Relaxed structures from a DFT study of CCHCC adsorbed on Mo(110)

They can include metastable forms and reference structures, such as a clean host or a free molecule. Learned potentials proposed many of the starting structures, and made any amorphous part.

A slab (C4HMo64), relaxed in rev-vdW-DF2 with the first 32 atoms held:
69
Lattice="10.9074 0 0 -3.6358 10.2836 0 0 0 22.5" pbc="T T F"
Mo 0 0 6
Mo 2.727 0 6
Mo 5.454 0 6
Mo 8.181 0 6
Mo -0.909 2.571 6
Mo 1.818 2.571 6
Mo 4.545 2.571 6
Mo 7.272 2.571 6
Mo -1.818 5.142 6
Mo 0.909 5.142 6
Mo 3.636 5.142 6
Mo 6.363 5.142 6
Mo -2.727 7.713 6
Mo 0 7.713 6
Mo 2.727 7.713 6
Mo 5.454 7.713 6
Mo 0.909 1.285 8.226
Mo 3.636 1.285 8.226
Mo 6.363 1.285 8.226
Mo 9.089 1.285 8.226
Mo 0 3.856 8.226
Mo 2.727 3.856 8.226
Mo 5.454 3.856 8.226
Mo 8.181 3.856 8.226
Mo -0.909 6.427 8.226
Mo 1.818 6.427 8.226
Mo 4.545 6.427 8.226
Mo 7.272 6.427 8.226
Mo -1.818 8.998 8.226
Mo 0.909 8.998 8.226
Mo 3.636 8.998 8.226
Mo 6.363 8.998 8.226
Mo 9.992 2.544 10.444
Mo 7.267 2.567 10.447
Mo 6.366 5.144 10.449
Mo 3.647 5.171 10.435
Mo 2.75 7.726 10.444
Mo 2.717 -0.001 10.484
Mo 1.818 2.568 10.484
Mo 4.544 2.574 10.472
Mo 0.92 5.141 10.481
Mo 9.077 5.148 10.452
Mo -2.721 7.714 10.465
Mo 0.013 7.706 10.479
Mo 5.466 7.718 10.465
Mo 1.814 10.279 10.463
Mo 4.537 10.28 10.464
Mo 7.261 10.273 10.455
Mo 6.379 1.273 12.613
Mo 9.055 1.263 12.591
Mo -0.135 3.813 12.594
Mo 5.486 3.855 12.599
Mo 8.142 3.859 12.592
Mo 4.56 6.424 12.583
Mo 7.278 6.425 12.609
Mo -1.799 8.994 12.607
Mo 0.897 8.973 12.611
Mo 3.62 8.964 12.588
Mo 6.387 9.03 12.594
Mo 3.713 1.236 12.722
Mo 0.899 1.331 12.688
Mo 2.861 3.89 12.668
Mo -0.965 6.432 12.732
Mo 1.799 6.408 12.671
C 0.396 5.453 13.929
C 2.42 2.2 13.974
C 1.378 3.124 14.109
C 1.397 4.554 14.502
H 1.928 4.812 15.43

A slab (C4HMo64), relaxed in rev-vdW-DF2 with the first 32 atoms held:
69
Lattice="10.9074 0 0 -3.6358 10.2836 0 0 0 22.5" pbc="T T F"
Mo 0 0 6
Mo 2.727 0 6
Mo 5.454 0 6
Mo 8.181 0 6
Mo -0.909 2.571 6
Mo 1.818 2.571 6
Mo 4.545 2.571 6
Mo 7.272 2.571 6
Mo -1.818 5.142 6
Mo 0.909 5.142 6
Mo 3.636 5.142 6
Mo 6.363 5.142 6
Mo -2.727 7.713 6
Mo 0 7.713 6
Mo 2.727 7.713 6
Mo 5.454 7.713 6
Mo 0.909 1.285 8.226
Mo 3.636 1.285 8.226
Mo 6.363 1.285 8.226
Mo 9.089 1.285 8.226
Mo 0 3.856 8.226
Mo 2.727 3.856 8.226
Mo 5.454 3.856 8.226
Mo 8.181 3.856 8.226
Mo -0.909 6.427 8.226
Mo 1.818 6.427 8.226
Mo 4.545 6.427 8.226
Mo 7.272 6.427 8.226
Mo -1.818 8.998 8.226
Mo 0.909 8.998 8.226
Mo 3.636 8.998 8.226
Mo 6.363 8.998 8.226
Mo 1.803 2.546 10.445
Mo 4.504 2.54 10.427
Mo 5.479 7.731 10.434
Mo 8.181 0.001 10.455
Mo 10.903 0.003 10.47
Mo 7.274 2.571 10.47
Mo 9.994 2.577 10.472
Mo -1.82 5.146 10.476
Mo 0.916 5.132 10.483
Mo 3.627 5.125 10.47
Mo 6.371 5.153 10.463
Mo -2.718 7.729 10.454
Mo 0.005 7.706 10.464
Mo 2.732 7.707 10.468
Mo -0.913 10.271 10.467
Mo 1.821 10.277 10.457
Mo 6.375 1.247 12.601
Mo 0.939 1.304 12.599
Mo 3.634 1.315 12.582
Mo 9.091 1.299 12.609
Mo 5.508 3.749 12.561
Mo 0.006 3.873 12.611
Mo -0.91 6.412 12.62
Mo 7.295 6.444 12.645
Mo 4.512 6.471 12.62
Mo -1.826 8.98 12.591
Mo 0.91 8.982 12.607
Mo 3.639 9.012 12.601
Mo 6.352 9.015 12.586
Mo 2.748 3.891 12.701
Mo 1.747 6.475 12.725
Mo 8.232 3.834 12.756
C 6.852 4.751 13.992
C 3.169 5.481 13.991
C 5.571 5.235 14.177
C 4.368 5.733 14.769
H 4.382 6.401 15.64

A slab (C4HMo64), relaxed in rev-vdW-DF2 with the first 32 atoms held:
69
Lattice="10.9074 0 0 -3.6358 10.2836 0 0 0 22.5" pbc="T T F"
Mo 0 0 6
Mo 2.727 0 6
Mo 5.454 0 6
Mo 8.181 0 6
Mo -0.909 2.571 6
Mo 1.818 2.571 6
Mo 4.545 2.571 6
Mo 7.272 2.571 6
Mo -1.818 5.142 6
Mo 0.909 5.142 6
Mo 3.636 5.142 6
Mo 6.363 5.142 6
Mo -2.727 7.713 6
Mo 0 7.713 6
Mo 2.727 7.713 6
Mo 5.454 7.713 6
Mo 0.909 1.285 8.226
Mo 3.636 1.285 8.226
Mo 6.363 1.285 8.226
Mo 9.089 1.285 8.226
Mo 0 3.856 8.226
Mo 2.727 3.856 8.226
Mo 5.454 3.856 8.226
Mo 8.181 3.856 8.226
Mo -0.909 6.427 8.226
Mo 1.818 6.427 8.226
Mo 4.545 6.427 8.226
Mo 7.272 6.427 8.226
Mo -1.818 8.998 8.226
Mo 0.909 8.998 8.226
Mo 3.636 8.998 8.226
Mo 6.363 8.998 8.226
Mo 1.854 2.585 10.445
Mo 4.574 2.603 10.414
Mo 5.435 7.691 10.445
Mo 8.156 7.684 10.431
Mo 2.723 0.016 10.464
Mo 5.447 0.011 10.475
Mo -0.886 2.561 10.49
Mo 7.281 2.57 10.462
Mo -1.815 5.138 10.454
Mo 0.906 5.144 10.462
Mo 6.367 5.142 10.463
Mo 3.632 5.152 10.47
Mo -0.008 7.719 10.473
Mo 2.71 7.724 10.471
Mo -3.628 10.277 10.489
Mo 4.55 10.276 10.471
Mo 6.365 1.287 12.61
Mo 2.72 3.834 12.585
Mo 5.443 3.845 12.59
Mo -0.008 3.863 12.592
Mo 8.175 3.874 12.613
Mo -0.904 6.422 12.617
Mo 1.801 6.441 12.608
Mo 4.55 6.443 12.58
Mo 7.284 6.392 12.596
Mo 3.602 9.011 12.607
Mo 6.339 8.96 12.628
Mo 0.946 1.304 12.684
Mo 3.663 1.29 12.673
Mo 9.029 1.327 12.717
Mo -1.794 8.906 12.661
Mo 0.952 8.992 12.669
C 2.72 0.157 14.021
C 10.293 0.396 14
C -3.145 9.913 14.232
C -1.845 9.692 14.806
H -1.629 9.054 15.666

A slab (C4HMo64), relaxed in rev-vdW-DF2 with the first 32 atoms held:
69
Lattice="10.9074 0 0 -3.6358 10.2836 0 0 0 22.5" pbc="T T F"
Mo 0 0 6
Mo 2.727 0 6
Mo 5.454 0 6
Mo 8.181 0 6
Mo -0.909 2.571 6
Mo 1.818 2.571 6
Mo 4.545 2.571 6
Mo 7.272 2.571 6
Mo -1.818 5.142 6
Mo 0.909 5.142 6
Mo 3.636 5.142 6
Mo 6.363 5.142 6
Mo -2.727 7.713 6
Mo 0 7.713 6
Mo 2.727 7.713 6
Mo 5.454 7.713 6
Mo 0.909 1.285 8.226
Mo 3.636 1.285 8.226
Mo 6.363 1.285 8.226
Mo 9.089 1.285 8.226
Mo 0 3.856 8.226
Mo 2.727 3.856 8.226
Mo 5.454 3.856 8.226
Mo 8.181 3.856 8.226
Mo -0.909 6.427 8.226
Mo 1.818 6.427 8.226
Mo 4.545 6.427 8.226
Mo 7.272 6.427 8.226
Mo -1.818 8.998 8.226
Mo 0.909 8.998 8.226
Mo 3.636 8.998 8.226
Mo 6.363 8.998 8.226
Mo 1.841 2.586 10.445
Mo 0.912 5.147 10.447
Mo 9.088 5.138 10.449
Mo 5.449 7.687 10.444
Mo 8.157 7.692 10.435
Mo 2.729 0.001 10.485
Mo 5.451 0.009 10.483
Mo 4.551 2.584 10.455
Mo 7.272 2.565 10.464
Mo 9.988 2.581 10.451
Mo 6.362 5.129 10.465
Mo 3.637 5.15 10.464
Mo -0.003 7.712 10.472
Mo 2.73 7.718 10.463
Mo -3.631 10.274 10.482
Mo 4.556 10.274 10.48
Mo 6.373 1.27 12.607
Mo 0.902 1.427 12.596
Mo 5.432 3.823 12.594
Mo -0.015 3.891 12.592
Mo 2.737 3.896 12.592
Mo 8.184 3.851 12.608
Mo -0.898 6.398 12.599
Mo 1.835 6.415 12.613
Mo 7.28 6.414 12.583
Mo 4.572 6.454 12.588
Mo 3.655 9.017 12.61
Mo 3.59 1.281 12.688
Mo 9.064 1.338 12.73
Mo -1.804 8.859 12.668
Mo 0.981 8.942 12.721
Mo 6.374 9.022 12.672
C 10.443 0.379 13.927
C -0.359 9.841 13.973
C 2.059 0.23 14.109
C -2.918 10.019 14.502
H -2.987 9.434 15.431

A slab (C4HMo64), relaxed in rev-vdW-DF2 with the first 32 atoms held:
69
Lattice="10.9074 0 0 -3.6358 10.2836 0 0 0 22.5" pbc="T T F"
Mo 0 0 6
Mo 2.727 0 6
Mo 5.454 0 6
Mo 8.181 0 6
Mo -0.909 2.571 6
Mo 1.818 2.571 6
Mo 4.545 2.571 6
Mo 7.272 2.571 6
Mo -1.818 5.142 6
Mo 0.909 5.142 6
Mo 3.636 5.142 6
Mo 6.363 5.142 6
Mo -2.727 7.713 6
Mo 0 7.713 6
Mo 2.727 7.713 6
Mo 5.454 7.713 6
Mo 0.909 1.285 8.226
Mo 3.636 1.285 8.226
Mo 6.363 1.285 8.226
Mo 9.089 1.285 8.226
Mo 0 3.856 8.226
Mo 2.727 3.856 8.226
Mo 5.454 3.856 8.226
Mo 8.181 3.856 8.226
Mo -0.909 6.427 8.226
Mo 1.818 6.427 8.226
Mo 4.545 6.427 8.226
Mo 7.272 6.427 8.226
Mo -1.818 8.998 8.226
Mo 0.909 8.998 8.226
Mo 3.636 8.998 8.226
Mo 6.363 8.998 8.226
Mo 6.356 5.149 10.443
Mo 0.927 5.152 10.425
Mo 2.717 7.679 10.419
Mo 2.726 0.007 10.453
Mo -0.896 2.582 10.463
Mo 1.815 2.587 10.478
Mo 4.555 2.566 10.47
Mo 7.285 2.557 10.498
Mo 3.638 5.134 10.454
Mo -1.804 5.151 10.473
Mo -0.009 7.72 10.475
Mo 5.444 7.71 10.462
Mo 8.176 7.717 10.453
Mo -3.635 10.283 10.47
Mo 1.825 10.259 10.47
Mo 4.531 10.272 10.451
Mo 0.996 1.226 12.623
Mo 3.661 1.303 12.614
Mo 2.687 3.853 12.61
Mo 5.444 3.907 12.615
Mo 8.116 3.931 12.608
Mo -0.896 6.435 12.581
Mo 1.83 6.406 12.573
Mo 4.552 6.422 12.604
Mo 7.253 6.465 12.603
Mo -1.833 9.018 12.632
Mo 0.905 9.013 12.579
Mo 6.433 8.963 12.627
Mo 9.188 1.227 12.68
Mo 6.344 1.389 12.718
Mo -0.022 3.832 12.704
Mo 3.643 8.982 12.656
C 9.515 3.049 13.999
C 7.57 0.06 14.082
C 7.802 1.356 14.419
C 9.014 2.019 14.836
H 9.593 1.582 15.662
